Relaxed crystal structures

KTbCr2O8 (P212121), relaxed in r2SCAN:
{"group": "P2_12_12_1", "cell": {"a": 5.662, "b": 9.164, "c": 13.609}, "sites": [["K", "4a", 0.2112, 0.1014, 0.0964], ["Tb", "4a", 0.2207, 0.4559, 0.6422], ["Cr", "4a", 0.2272, 0.3183, 0.3823], ["Cr", "4a", 0.2315, 0.1519, 0.8412], ["O", "4a", 0, 0.1607, 0.9148], ["O", "4a", 0.025, 0.1938, 0.3975], ["O", "4a", 0.0106, 0.7552, 0.8896], ["O", "4a", 0.0312, 0.8825, 0.4073], ["O", "4a", 0.1645, 0.0133, 0.7713], ["O", "4a", 0.1895, 0.3916, 0.2734], ["O", "4a", 0.1971, 0.4446, 0.4671], ["O", "4a", 0.2372, 0.6943, 0.2818]]}

NaTbMo2O8 (I-4), relaxed in r2SCAN:
{"group": "I-4", "cell": {"a": 5.191, "c": 11.271}, "sites": [["Na", "2b", 0, 0, 0.5], ["Tb", "2d", 0, 0.5, 0.75], ["Mo", "2a", 0, 0, 0], ["Mo", "2c", 0, 0.5, 0.25], ["O", "8g", 0.2426, 0.1459, 0.0887], ["O", "8g", 0.8393, 0.7445, 0.3318]]}

LiTbMo2O8 (I-4), relaxed in r2SCAN:
{"group": "I-4", "cell": {"a": 5.143, "c": 11.089}, "sites": [["Li", "2b", 0, 0, 0.5], ["Tb", "2d", 0, 0.5, 0.75], ["Mo", "2a", 0, 0, 0], ["Mo", "2c", 0, 0.5, 0.25], ["O", "8g", 0.2435, 0.1541, 0.0885], ["O", "8g", 0.8412, 0.7473, 0.3345]]}

LiTbMo2O8 (C2), relaxed in r2SCAN:
{"group": "I2", "cell": {"a": 5.166, "b": 11.142, "c": 5.125, "beta": 89.94}, "sites": [["Li", "2a", 0, 0.53, 0], ["Tb", "2b", 0.5, 0.7523, 0], ["Mo", "2a", 0, 0.0016, 0], ["Mo", "2b", 0.5, 0.2477, 0], ["O", "4c", 0.1552, 0.0898, 0.2444], ["O", "4c", 0.7581, 0.9128, 0.1511], ["O", "4c", 0.7433, 0.3324, 0.8419], ["O", "4c", 0.1601, 0.6649, 0.7516]]}

LiTbW2O8 (C2), relaxed in r2SCAN:
{"group": "I2", "cell": {"a": 5.172, "b": 11.098, "c": 5.147, "beta": 89.69}, "sites": [["Li", "2a", 0, 0.534, 0], ["Tb", "2b", 0.5, 0.7591, 0], ["W", "2a", 0, 0.0085, 0], ["W", "2b", 0.5, 0.2537, 0], ["O", "4c", 0.1588, 0.0976, 0.2431], ["O", "4c", 0.7584, 0.9184, 0.1543], ["O", "4c", 0.7416, 0.3406, 0.8387], ["O", "4c", 0.1636, 0.67, 0.7497]]}

LiTbW2O8 (P1), relaxed in r2SCAN:
{"group": "P1", "cell": {"a": 5.165, "b": 6.549, "c": 5.157, "alpha": 68.18, "beta": 89.54, "gamma": 112.15}, "sites": [["Li", "1a", 0.048, 0.53, 0.98], ["Tb", "1a", 0.781, 0.9879, 0.7925], ["W", "1a", 0.2781, 0.9776, 0.2943], ["W", "1a", 0.521, 0.4882, 0.5449], ["O", "1a", 0.0369, 0.8138, 0.1215], ["O", "1a", 0.1142, 0.1478, 0.3738], ["O", "1a", 0.1888, 0.3159, 0.7847], ["O", "1a", 0.3608, 0.807, 0.6231], ["O", "1a", 0.4685, 0.668, 0.2072], ["O", "1a", 0.6026, 0.1557, 0.0483], ["O", "1a", 0.6638, 0.2979, 0.4866], ["O", "1a", 0.7821, 0.6625, 0.695]]}

LiTbCr2O8 (P-4n2), relaxed in r2SCAN:
{"group": "P-4n2", "cell": {"a": 7.693, "c": 5.91}, "sites": [["Li", "2a", 0, 0, 0], ["Tb", "2c", 0, 0.5, 0.25], ["Cr", "4f", 0.2865, 0.2135, 0.25], ["O", "8i", 0.0724, 0.6816, 0.5487], ["O", "8i", 0.0869, 0.2053, 0.1486]]}

TbBiNb2O8 (C2), relaxed in r2SCAN:
{"group": "I2", "cell": {"a": 5.393, "b": 11.162, "c": 5.122, "beta": 94.39}, "sites": [["Bi", "2a", 0, 0.629, 0], ["Tb", "2b", 0.5, 0.8689, 0], ["Nb", "2a", 0, 0.1016, 0], ["Nb", "2b", 0.5, 0.3916, 0], ["O", "4c", 0.2442, 0.0278, 0.7973], ["O", "4c", 0.1498, 0.207, 0.2456], ["O", "4c", 0.7611, 0.9628, 0.7118], ["O", "4c", 0.8379, 0.7902, 0.256]]}

TbTa2SbO8 (C2), relaxed in r2SCAN:
{"group": "I2", "cell": {"a": 5.509, "b": 11.076, "c": 5.003, "beta": 97.35}, "sites": [["Sb", "2a", 0, 0.645, 0], ["Tb", "2b", 0.5, 0.8521, 0], ["Ta", "2a", 0, 0.0727, 0], ["Ta", "2b", 0.5, 0.3911, 0], ["O", "4c", 0.2256, 0.0074, 0.7651], ["O", "4c", 0.1501, 0.1907, 0.246], ["O", "4c", 0.7762, 0.9444, 0.7444], ["O", "4c", 0.8529, 0.7711, 0.2469]]}

LiTbW2O8 (P2), relaxed in r2SCAN:
{"group": "P2", "cell": {"a": 5.011, "b": 5.945, "c": 4.996, "beta": 90.65}, "sites": [["Li", "1d", 0.5, 0.25, 0.5], ["Tb", "1c", 0.5, 0.6704, 0], ["W", "1a", 0, 0.1843, 0], ["W", "1b", 0, 0.8328, 0.5], ["O", "2e", 0.2082, 0.9032, 0.1927], ["O", "2e", 0.7974, 0.099, 0.3018], ["O", "2e", 0.2438, 0.3681, 0.1437], ["O", "2e", 0.7611, 0.6395, 0.3663]]}

NaTbW2O8 (P2), relaxed in r2SCAN:
{"group": "P2", "cell": {"a": 5.126, "b": 5.698, "c": 5.154, "beta": 94.28}, "sites": [["Na", "1d", 0.5, 0.25, 0.5], ["Tb", "1c", 0.5, 0.6827, 0], ["W", "1a", 0, 0.1602, 0], ["W", "1b", 0, 0.7933, 0.5], ["O", "2e", 0.2145, 0.8784, 0.2242], ["O", "2e", 0.7969, 0.0525, 0.2696], ["O", "2e", 0.2403, 0.3592, 0.1333], ["O", "2e", 0.7643, 0.5915, 0.358]]}

NaTbW2O8 (P1), relaxed in r2SCAN:
{"group": "P1", "cell": {"a": 5.155, "b": 5.759, "c": 5.144, "alpha": 91.96, "beta": 93.44, "gamma": 94.42}, "sites": [["Na", "1a", 0.5, 0.25, 0.5], ["Tb", "1a", 0.5075, 0.6771, 0.0463], ["W", "1a", -0.0349, 0.1606, 0.0049], ["W", "1a", 0.0111, 0.7989, 0.5147], ["O", "1a", 0.199, 0.8784, 0.2237], ["O", "1a", 0.7756, 0.8708, 0.7904], ["O", "1a", 0.7699, 0.0277, 0.2687], ["O", "1a", 0.1633, 0.0918, 0.7116], ["O", "1a", 0.2231, 0.3546, 0.1535], ["O", "1a", 0.74, 0.3555, 0.8915], ["O", "1a", 0.7649, 0.5796, 0.386], ["O", "1a", 0.2377, 0.6255, 0.6704]]}

LiTbW2O8 (P1), relaxed in r2SCAN:
{"group": "P1", "cell": {"a": 5.054, "b": 5.741, "c": 5.06, "alpha": 91.71, "beta": 92.64, "gamma": 95.16}, "sites": [["Li", "1a", 0.5, 0.25, 0.5], ["Tb", "1a", 0.5027, 0.6613, 0.0516], ["W", "1a", -0.0365, 0.1518, 0.0043], ["W", "1a", 0.0077, 0.7903, 0.5145], ["O", "1a", 0.1824, 0.8651, 0.2062], ["O", "1a", 0.7749, 0.8631, 0.7957], ["O", "1a", 0.7548, 0.0249, 0.277], ["O", "1a", 0.1733, 0.0892, 0.7028], ["O", "1a", 0.2281, 0.3373, 0.1692], ["O", "1a", 0.7387, 0.3454, 0.8807], ["O", "1a", 0.756, 0.563, 0.3956], ["O", "1a", 0.2406, 0.6188, 0.6661]]}

TbBiNb2O8 (P2), relaxed in r2SCAN:
{"group": "P2", "cell": {"a": 5.179, "b": 5.536, "c": 5.362, "beta": 96.07}, "sites": [["Bi", "1d", 0.5, 0.265, 0.5], ["Tb", "1c", 0.5, 0.7332, 0], ["Nb", "1a", 0, 0.1838, 0], ["Nb", "1b", 0, 0.7957, 0.5], ["O", "2e", 0.2261, 0.9228, 0.2566], ["O", "2e", 0.7687, 0.0491, 0.2346], ["O", "2e", 0.2444, 0.4067, 0.1424], ["O", "2e", 0.7524, 0.5815, 0.3499]]}

TbScNb2O8 (P2), relaxed in PBEsol:
{"group": "P2", "cell": {"a": 5.016, "b": 5.393, "c": 5.166, "beta": 95.39}, "sites": [["Sc", "1d", 0.5, 0.285, 0.5], ["Tb", "1c", 0.5, 0.7495, 0], ["Nb", "1a", 0, 0.2132, 0], ["Nb", "1b", 0, 0.8085, 0.5], ["O", "2e", 0.2237, 0.9456, 0.2502], ["O", "2e", 0.754, 0.0834, 0.2505], ["O", "2e", 0.256, 0.4217, 0.1694], ["O", "2e", 0.7465, 0.5857, 0.3495]]}

TbScNb2O8 (C2), relaxed in PBEsol:
{"group": "I2", "cell": {"a": 5.17, "b": 10.716, "c": 5.003, "beta": 94.79}, "sites": [["Sc", "2a", 0, 0.629, 0], ["Tb", "2b", 0.5, 0.8693, 0], ["Nb", "2a", 0, 0.1056, 0], ["Nb", "2b", 0.5, 0.393, 0], ["O", "4c", 0.2486, 0.0326, 0.7776], ["O", "4c", 0.1749, 0.2077, 0.2536], ["O", "4c", 0.7495, 0.9696, 0.7107], ["O", "4c", 0.8447, 0.7829, 0.2471]]}

TbScTa2O8 (C2), relaxed in PBEsol:
{"group": "I2", "cell": {"a": 5.201, "b": 10.727, "c": 4.987, "beta": 95.83}, "sites": [["Sc", "2a", 0, 0.632, 0], ["Tb", "2b", 0.5, 0.8646, 0], ["Ta", "2a", 0, 0.0976, 0], ["Ta", "2b", 0.5, 0.3948, 0], ["O", "4c", 0.246, 0.0292, 0.7663], ["O", "4c", 0.1728, 0.2054, 0.2513], ["O", "4c", 0.7551, 0.9669, 0.7242], ["O", "4c", 0.8472, 0.7807, 0.247]]}

TbScTa2O8 (P2), relaxed in r2SCAN:
{"group": "P2", "cell": {"a": 4.994, "b": 5.638, "c": 5.194, "beta": 93.84}, "sites": [["Sc", "1d", 0.5, 0.285, 0.5], ["Tb", "1c", 0.5, 0.6907, 0], ["Ta", "1a", 0, 0.1637, 0], ["Ta", "1b", 0, 0.7947, 0.5], ["O", "2e", 0.2008, 0.8882, 0.2081], ["O", "2e", 0.766, 0.0727, 0.2889], ["O", "2e", 0.2598, 0.3657, 0.1611], ["O", "2e", 0.7421, 0.5784, 0.3609]]}

TbInTa2O8 (P2), relaxed in r2SCAN:
{"group": "P2", "cell": {"a": 5.011, "b": 5.733, "c": 5.209, "beta": 93.11}, "sites": [["In", "1d", 0.5, 0.285, 0.5], ["Tb", "1c", 0.5, 0.6839, 0], ["Ta", "1a", 0, 0.1563, 0], ["Ta", "1b", 0, 0.7943, 0.5], ["O", "2e", 0.1984, 0.8823, 0.2027], ["O", "2e", 0.771, 0.0688, 0.2949], ["O", "2e", 0.2574, 0.3587, 0.1529], ["O", "2e", 0.7447, 0.583, 0.3591]]}

TbInTa2O8 (P2), relaxed in PBEsol:
{"group": "P2", "cell": {"a": 5.006, "b": 5.719, "c": 5.194, "beta": 93.15}, "sites": [["In", "1d", 0.5, 0.285, 0.5], ["Tb", "1c", 0.5, 0.6851, 0], ["Ta", "1a", 0, 0.1569, 0], ["Ta", "1b", 0, 0.7946, 0.5], ["O", "2e", 0.199, 0.8835, 0.2027], ["O", "2e", 0.7711, 0.068, 0.295], ["O", "2e", 0.2581, 0.3608, 0.152], ["O", "2e", 0.7445, 0.5824, 0.3578]]}
